Relaxed structures: R-3m LiCoO2(10-14) on F-43m CdTe(110)

6 cells of LiCoO2(10-14) on 3 of CdTe(110), with [1-210] along [1-1-2]; the film is strained by +0.2% and −4.9% in the plane and +1.7% along its normal. The learned potential PET-MAD placed the film on the substrate, for up to three pairs of terminations. DFT then relaxed up to 6 Å on each side of the interface, with the rest of the substrate held and the rest of the film rigid, and the same atoms of each slab alone.

The interface (30 Cd, 54 Co, 54 Li, 108 O and 30 Te atoms), relaxed in r2SCAN+rVV10:
276
Lattice="4.6152 6.5269 0 -9.2304 6.5269 0 0 0 53.76" pbc="T T F"
Te -4.618 5.041 6.86
Te -0.002 5.041 6.86
Te -4.618 11.568 6.86
Cd -2.311 3.733 7.666
Cd 2.304 3.733 7.666
Cd -2.311 10.26 7.666
Cd -4.616 6.459 9.28
Cd -0.001 6.459 9.28
Cd -4.616 12.986 9.28
Te -6.926 8.105 9.408
Te -2.31 8.105 9.408
Te 2.305 8.106 9.408
Cd -2.308 3.264 11.67
Cd 2.308 3.264 11.67
Te -4.615 4.895 11.67
Te 0 4.895 11.67
Cd -2.308 9.79 11.67
Te -4.615 11.422 11.67
Cd 0 0 13.978
Te -2.308 1.632 13.978
Cd -4.615 6.527 13.978
Cd 0 6.527 13.978
Te -6.923 8.159 13.978
Te -2.308 8.159 13.978
Cd -2.308 3.264 16.286
Cd 2.308 3.264 16.286
Te -4.615 4.895 16.286
Te 0 4.895 16.286
Cd -2.308 9.79 16.286
Te -4.615 11.422 16.286
Cd 0 0 18.593
Te -2.308 1.632 18.593
Cd -4.615 6.527 18.593
Cd 0 6.527 18.593
Te -6.923 8.159 18.593
Te -2.308 8.159 18.593
Cd -2.308 3.264 20.901
Cd 2.308 3.263 20.901
Te -4.615 4.895 20.901
Te 0 4.895 20.901
Cd -2.308 9.79 20.901
Te -4.615 11.422 20.901
Cd 0 0 23.208
Te -2.308 1.632 23.208
Cd -4.615 6.527 23.208
Cd 0 6.527 23.208
Te -6.923 8.159 23.208
Te -2.308 8.159 23.208
Te -4.617 11.225 25.325
Cd 2.121 3.337 25.46
Te -4.529 4.837 25.5
Cd -2.21 9.741 25.53
Cd -2.201 3.159 25.638
Te -0.095 5.05 25.664
Cd 0.119 0.226 27.1
Cd -4.647 6.997 27.233
Te -6.989 8.328 27.757
Te 2.419 7.988 27.933
Te -2.4 8.426 27.976
Cd -0.148 6.63 28.101
O -0.375 5.768 30.229
O -1.937 3.612 30.533
Li -5.422 10.924 30.538
O -3.458 11.183 30.507
Co -1.687 1.758 30.551
Li -3.908 3.346 30.581
Co -0.125 3.92 30.585
Li -2.403 5.506 30.575
Co 1.435 6.107 30.622
Li -8.509 6.601 30.624
O -6.542 6.828 30.595
O 1.09 7.926 30.627
Li -6.975 8.794 30.58
O -4.99 9 30.561
Co -3.159 9.333 30.591
O 0.189 2.074 30.705
O 1.765 4.233 30.672
Co -6.284 5.015 30.68
O -4.402 5.318 30.725
O 3.285 6.415 30.724
Co -4.746 7.197 30.69
Li -0.842 7.738 30.749
O -1.297 9.673 30.748
O -2.85 7.465 30.778
O -0.044 3.9 32.443
O -1.593 1.716 32.487
Li -2.068 3.658 32.549
O -6.188 4.956 32.522
O 1.477 6.041 32.475
O -4.654 7.125 32.532
O -3.131 9.325 32.498
Co 0.249 2.039 32.609
Co 1.8 4.204 32.599
Co -4.345 5.283 32.643
Co 3.328 6.389 32.622
Li -6.682 6.941 32.615
Li 1.035 8.035 32.602
Li -5.132 9.123 32.574
Co -1.277 9.64 32.643
Li -3.614 11.269 32.562
Li -0.508 5.829 32.717
O -8.67 6.712 32.745
Co -2.82 7.467 32.656
O -7.122 8.88 32.739
O -5.585 11.06 32.747
O -4.041 3.435 32.766
O -2.491 5.613 32.761
O -0.965 7.779 32.764
O 0.304 2.002 34.547
O 1.839 4.174 34.538
O -4.303 5.255 34.568
O 3.378 6.35 34.556
O -2.768 7.433 34.586
O -1.231 9.606 34.575
Li -1.679 1.772 34.654
Co -3.986 3.398 34.667
Li -0.135 3.927 34.716
Li -6.297 5.027 34.696
Co -2.448 5.574 34.669
Li 1.414 6.117 34.715
Co -8.609 6.669 34.657
Li -4.754 7.209 34.699
Co -0.911 7.751 34.672
Co -7.068 8.843 34.653
Li -3.221 9.384 34.675
Co -5.531 11.018 34.655
O -2.128 3.718 34.768
O -0.586 5.889 34.766
O -6.75 6.985 34.764
O 0.948 8.067 34.768
O -5.211 9.161 34.765
O -3.675 11.338 34.766
O -3.933 3.364 36.582
O -2.395 5.54 36.582
O -8.548 6.628 36.582
O -0.856 7.715 36.582
O -7.01 8.803 36.582
O -5.472 10.979 36.582
Li 0.23 2.052 36.686
Co -2.08 3.682 36.683
Li 1.768 4.228 36.686
Li -4.386 5.316 36.686
Co -0.542 5.857 36.683
Li 3.306 6.404 36.686
Co -6.695 6.945 36.683
Li -2.847 7.491 36.686
Co 0.997 8.033 36.683
Co -5.157 9.121 36.683
Li -1.309 9.667 36.686
Co -3.618 11.296 36.683
O -1.764 1.824 36.785
O -0.226 4 36.785
O -6.379 5.087 36.785
O 1.313 6.175 36.785
O -4.841 7.263 36.785
O -3.303 9.439 36.785
O -2.024 3.646 38.603
O -0.486 5.822 38.603
O -6.64 6.91 38.603
O 1.052 7.997 38.603
O -5.101 9.085 38.603
O -3.563 11.261 38.603
Co -1.71 1.788 38.704
Li -4.015 3.422 38.707
Co -0.171 3.964 38.704
Co -6.325 5.051 38.704
Li -2.477 5.598 38.707
Co 1.367 6.139 38.704
Li -8.631 6.686 38.707
Co -4.786 7.227 38.704
Li -0.939 7.773 38.707
Li -7.092 8.861 38.707
Co -3.248 9.403 38.704
Li -5.554 11.037 38.707
O 0.145 2.106 38.805
O 1.683 4.282 38.805
O -4.471 5.369 38.805
O 3.221 6.457 38.805
O -2.932 7.545 38.805
O -1.394 9.721 38.805
O -1.654 1.753 40.623
O -0.116 3.928 40.623
O -6.269 5.016 40.623
O 1.423 6.104 40.623
O -4.731 7.192 40.623
O -3.192 9.367 40.623
Co 0.199 2.07 40.725
Li -2.107 3.704 40.728
Co 1.738 4.246 40.725
Co -4.416 5.333 40.725
Li -0.568 5.88 40.728
Co 3.276 6.421 40.725
Li -6.722 6.968 40.728
Co -2.878 7.509 40.725
Li 0.97 8.055 40.728
Li -5.183 9.143 40.728
Co -1.339 9.685 40.725
Li -3.645 11.319 40.728
O -4.1 3.476 40.826
O -2.562 5.651 40.826
O -8.716 6.739 40.826
O -1.023 7.827 40.826
O -7.177 8.915 40.826
O -5.639 11.091 40.826
O 0.255 2.035 42.644
O 1.793 4.21 42.644
O -4.36 5.298 42.644
O 3.332 6.386 42.644
O -2.822 7.474 42.644
O -1.284 9.649 42.644
Li -1.736 1.81 42.748
Co -4.046 3.44 42.746
Li -0.198 3.986 42.748
Li -6.351 5.074 42.748
Co -2.507 5.615 42.746
Li 1.341 6.162 42.748
Co -8.661 6.703 42.746
Li -4.813 7.25 42.748
Co -0.969 7.791 42.746
Co -7.123 8.879 42.746
Li -3.275 9.425 42.748
Co -5.584 11.055 42.746
O -2.192 3.758 42.847
O -0.653 5.933 42.847
O -6.807 7.021 42.847
O 0.885 8.109 42.847
O -5.268 9.197 42.847
O -3.73 11.373 42.847
O -3.996 3.406 44.657
O -2.457 5.581 44.657
O -8.611 6.669 44.657
O -0.919 7.757 44.657
O -7.072 8.845 44.657
O -5.534 11.021 44.657
Li 0.199 2.072 44.83
Co -2.151 3.731 44.781
Li 1.737 4.247 44.83
Li -4.417 5.335 44.83
Co -0.613 5.907 44.781
Li 3.275 6.423 44.83
Co -6.766 6.995 44.781
Li -2.878 7.511 44.83
Co 0.926 8.083 44.781
Co -5.228 9.17 44.781
Li -1.34 9.687 44.83
Co -3.689 11.346 44.781
O -1.844 1.883 44.92
O -0.306 4.059 44.92
O -6.46 5.147 44.92
O 1.232 6.235 44.92
O -4.921 7.322 44.92
O -3.383 9.498 44.92
Co -1.759 1.824 46.747
O -2.099 3.697 46.713
Co -0.221 3.999 46.747
Co -6.375 5.087 46.747
O -0.561 5.872 46.713
Co 1.317 6.175 46.747
O -6.715 6.96 46.713
Co -4.836 7.263 46.747
O 0.977 8.048 46.713
O -5.176 9.136 46.713
Co -3.298 9.439 46.747
O -3.638 11.311 46.713
O 0.048 2.178 46.873
Li -4.125 3.503 46.883
O 1.587 4.354 46.873
O -4.567 5.442 46.873
Li -2.587 5.679 46.883
O 3.125 6.53 46.873
Li -8.74 6.766 46.883
O -3.029 7.618 46.873
Li -1.048 7.854 46.883
Li -7.202 8.942 46.883
O -1.49 9.793 46.873
Li -5.664 11.118 46.883

The strained slab of R-3m LiCoO2(10-14) alone (54 Co, 54 Li and 108 O atoms), relaxed in r2SCAN+rVV10:
216
Lattice="4.6152 6.5269 0 -9.2304 6.5269 0 0 0 30.24" pbc="T T F"
Li -3.931 3.355 6.982
O -1.951 3.586 6.952
Li -2.393 5.53 6.982
O -0.413 5.762 6.952
Li -8.546 6.618 6.982
O -6.566 6.849 6.952
Li -0.854 7.706 6.981
O 1.126 7.937 6.952
Li -7.008 8.794 6.981
O -5.028 9.025 6.952
Li -5.469 10.969 6.982
O -3.49 11.201 6.952
Co -1.691 1.77 7.078
O 0.192 2.07 7.129
Co -0.152 3.946 7.078
O 1.731 4.246 7.128
Co -6.306 5.033 7.078
O -4.423 5.334 7.128
Co 1.386 6.121 7.078
O 3.269 6.422 7.129
Co -4.767 7.209 7.078
O -2.885 7.509 7.128
Co -3.229 9.385 7.078
O -1.346 9.685 7.128
O -1.595 1.703 8.92
O -0.057 3.878 8.92
O -6.211 4.966 8.92
O 1.481 6.054 8.919
O -4.672 7.142 8.92
O -3.134 9.317 8.92
Co 0.249 2.03 9.044
Li -2.086 3.681 8.998
Co 1.787 4.206 9.044
Co -4.366 5.293 9.044
Li -0.547 5.857 8.998
Co 3.326 6.381 9.044
Li -6.701 6.944 8.997
Co -2.828 7.469 9.044
Li 0.991 8.032 8.998
Li -5.162 9.12 8.998
Co -1.289 9.645 9.044
Li -3.624 11.296 8.998
O -4.055 3.442 9.168
O -2.517 5.618 9.168
O -8.671 6.705 9.168
O -0.978 7.793 9.168
O -7.132 8.881 9.168
O -5.594 11.057 9.168
O 0.293 1.999 10.973
O 1.832 4.175 10.973
O -4.322 5.262 10.973
O 3.37 6.35 10.973
O -2.784 7.438 10.973
O -1.245 9.614 10.973
Li -1.692 1.771 11.108
Co -4.002 3.405 11.077
Li -0.154 3.947 11.108
Li -6.307 5.034 11.108
Co -2.464 5.58 11.078
Li 1.384 6.122 11.108
Co -8.618 6.668 11.078
Li -4.769 7.21 11.107
Co -0.926 7.756 11.077
Co -7.079 8.844 11.078
Li -3.231 9.386 11.108
Co -5.541 11.019 11.077
O -2.146 3.723 11.182
O -0.607 5.899 11.182
O -6.761 6.987 11.182
O 0.931 8.074 11.182
O -5.222 9.162 11.182
O -3.684 11.338 11.182
O -3.949 3.37 12.998
O -2.411 5.545 12.998
O -8.565 6.633 12.998
O -0.873 7.721 12.998
O -7.026 8.809 12.998
O -5.488 10.984 12.998
Li 0.213 2.058 13.102
Co -2.096 3.687 13.099
Li 1.752 4.233 13.102
Li -4.402 5.321 13.102
Co -0.558 5.863 13.099
Li 3.29 6.409 13.102
Co -6.711 6.951 13.099
Li -2.863 7.497 13.102
Co 0.981 8.038 13.099
Co -5.173 9.126 13.099
Li -1.325 9.672 13.102
Co -3.635 11.302 13.099
O -1.78 1.829 13.201
O -0.242 4.005 13.201
O -6.396 5.093 13.201
O 1.296 6.181 13.201
O -4.857 7.269 13.201
O -3.319 9.444 13.201
O -2.041 3.652 15.019
O -0.502 5.827 15.019
O -6.656 6.915 15.019
O 1.036 8.003 15.019
O -5.117 9.091 15.019
O -3.579 11.266 15.019
Co -1.726 1.794 15.12
Li -4.032 3.428 15.123
Co -0.187 3.969 15.12
Co -6.341 5.057 15.12
Li -2.493 5.603 15.123
Co 1.351 6.145 15.12
Li -8.647 6.691 15.123
Co -4.803 7.233 15.12
Li -0.955 7.779 15.123
Li -7.108 8.867 15.123
Co -3.264 9.408 15.12
Li -5.57 11.042 15.123
O 0.128 2.111 15.222
O 1.667 4.287 15.222
O -4.487 5.375 15.222
O 3.205 6.463 15.222
O -2.948 7.551 15.222
O -1.41 9.726 15.222
O -1.67 1.758 17.04
O -0.132 3.934 17.04
O -6.285 5.021 17.04
O 1.407 6.109 17.04
O -4.747 7.197 17.04
O -3.209 9.373 17.04
Co 0.183 2.076 17.141
Li -2.123 3.71 17.144
Co 1.721 4.251 17.141
Co -4.432 5.339 17.141
Li -0.584 5.885 17.144
Co 3.26 6.427 17.141
Li -6.738 6.973 17.144
Co -2.894 7.515 17.141
Li 0.954 8.061 17.144
Li -5.2 9.149 17.144
Co -1.355 9.69 17.141
Li -3.661 11.324 17.144
O -4.116 3.481 17.243
O -2.578 5.657 17.243
O -8.732 6.745 17.243
O -1.04 7.833 17.243
O -7.193 8.92 17.243
O -5.655 11.096 17.243
O 0.239 2.04 19.061
O 1.777 4.216 19.061
O -4.377 5.304 19.061
O 3.315 6.391 19.061
O -2.838 7.479 19.061
O -1.3 9.655 19.061
Li -1.752 1.816 19.165
Co -4.062 3.445 19.162
Li -0.214 3.992 19.165
Li -6.368 5.079 19.165
Co -2.524 5.621 19.162
Li 1.324 6.167 19.165
Co -8.677 6.709 19.162
Li -4.829 7.255 19.165
Co -0.985 7.797 19.162
Co -7.139 8.884 19.162
Li -3.291 9.431 19.165
Co -5.6 11.06 19.162
O -2.208 3.763 19.264
O -0.669 5.939 19.264
O -6.823 7.027 19.264
O 0.869 8.115 19.264
O -5.285 9.202 19.264
O -3.746 11.378 19.264
O -4.012 3.411 21.073
O -2.473 5.587 21.073
O -8.627 6.675 21.073
O -0.935 7.763 21.073
O -7.088 8.85 21.073
O -5.55 11.026 21.073
Li 0.182 2.077 21.246
Co -2.167 3.737 21.198
Li 1.721 4.253 21.246
Li -4.433 5.341 21.246
Co -0.629 5.912 21.198
Li 3.259 6.429 21.246
Co -6.782 7 21.198
Li -2.895 7.516 21.246
Co 0.91 8.088 21.198
Co -5.244 9.176 21.198
Li -1.356 9.692 21.246
Co -3.706 11.352 21.198
O -1.861 1.889 21.336
O -0.322 4.064 21.336
O -6.476 5.152 21.336
O 1.216 6.24 21.336
O -4.938 7.328 21.336
O -3.399 9.503 21.336
O -2.116 3.702 23.129
O -0.577 5.878 23.129
O -6.731 6.965 23.129
O 0.961 8.053 23.129
O -5.192 9.141 23.129
O -3.654 11.317 23.129
Co -1.776 1.829 23.163
Co -0.237 4.005 23.163
Co -6.391 5.093 23.163
Co 1.301 6.181 23.163
Co -4.852 7.268 23.163
Co -3.314 9.444 23.163
O 0.032 2.184 23.289
Li -4.141 3.509 23.299
O 1.57 4.36 23.289
O -4.583 5.447 23.289
Li -2.603 5.684 23.299
O 3.109 6.535 23.289
Li -8.757 6.772 23.299
O -3.045 7.623 23.289
Li -1.065 7.86 23.299
Li -7.218 8.948 23.299
O -1.507 9.799 23.289
Li -5.68 11.123 23.299
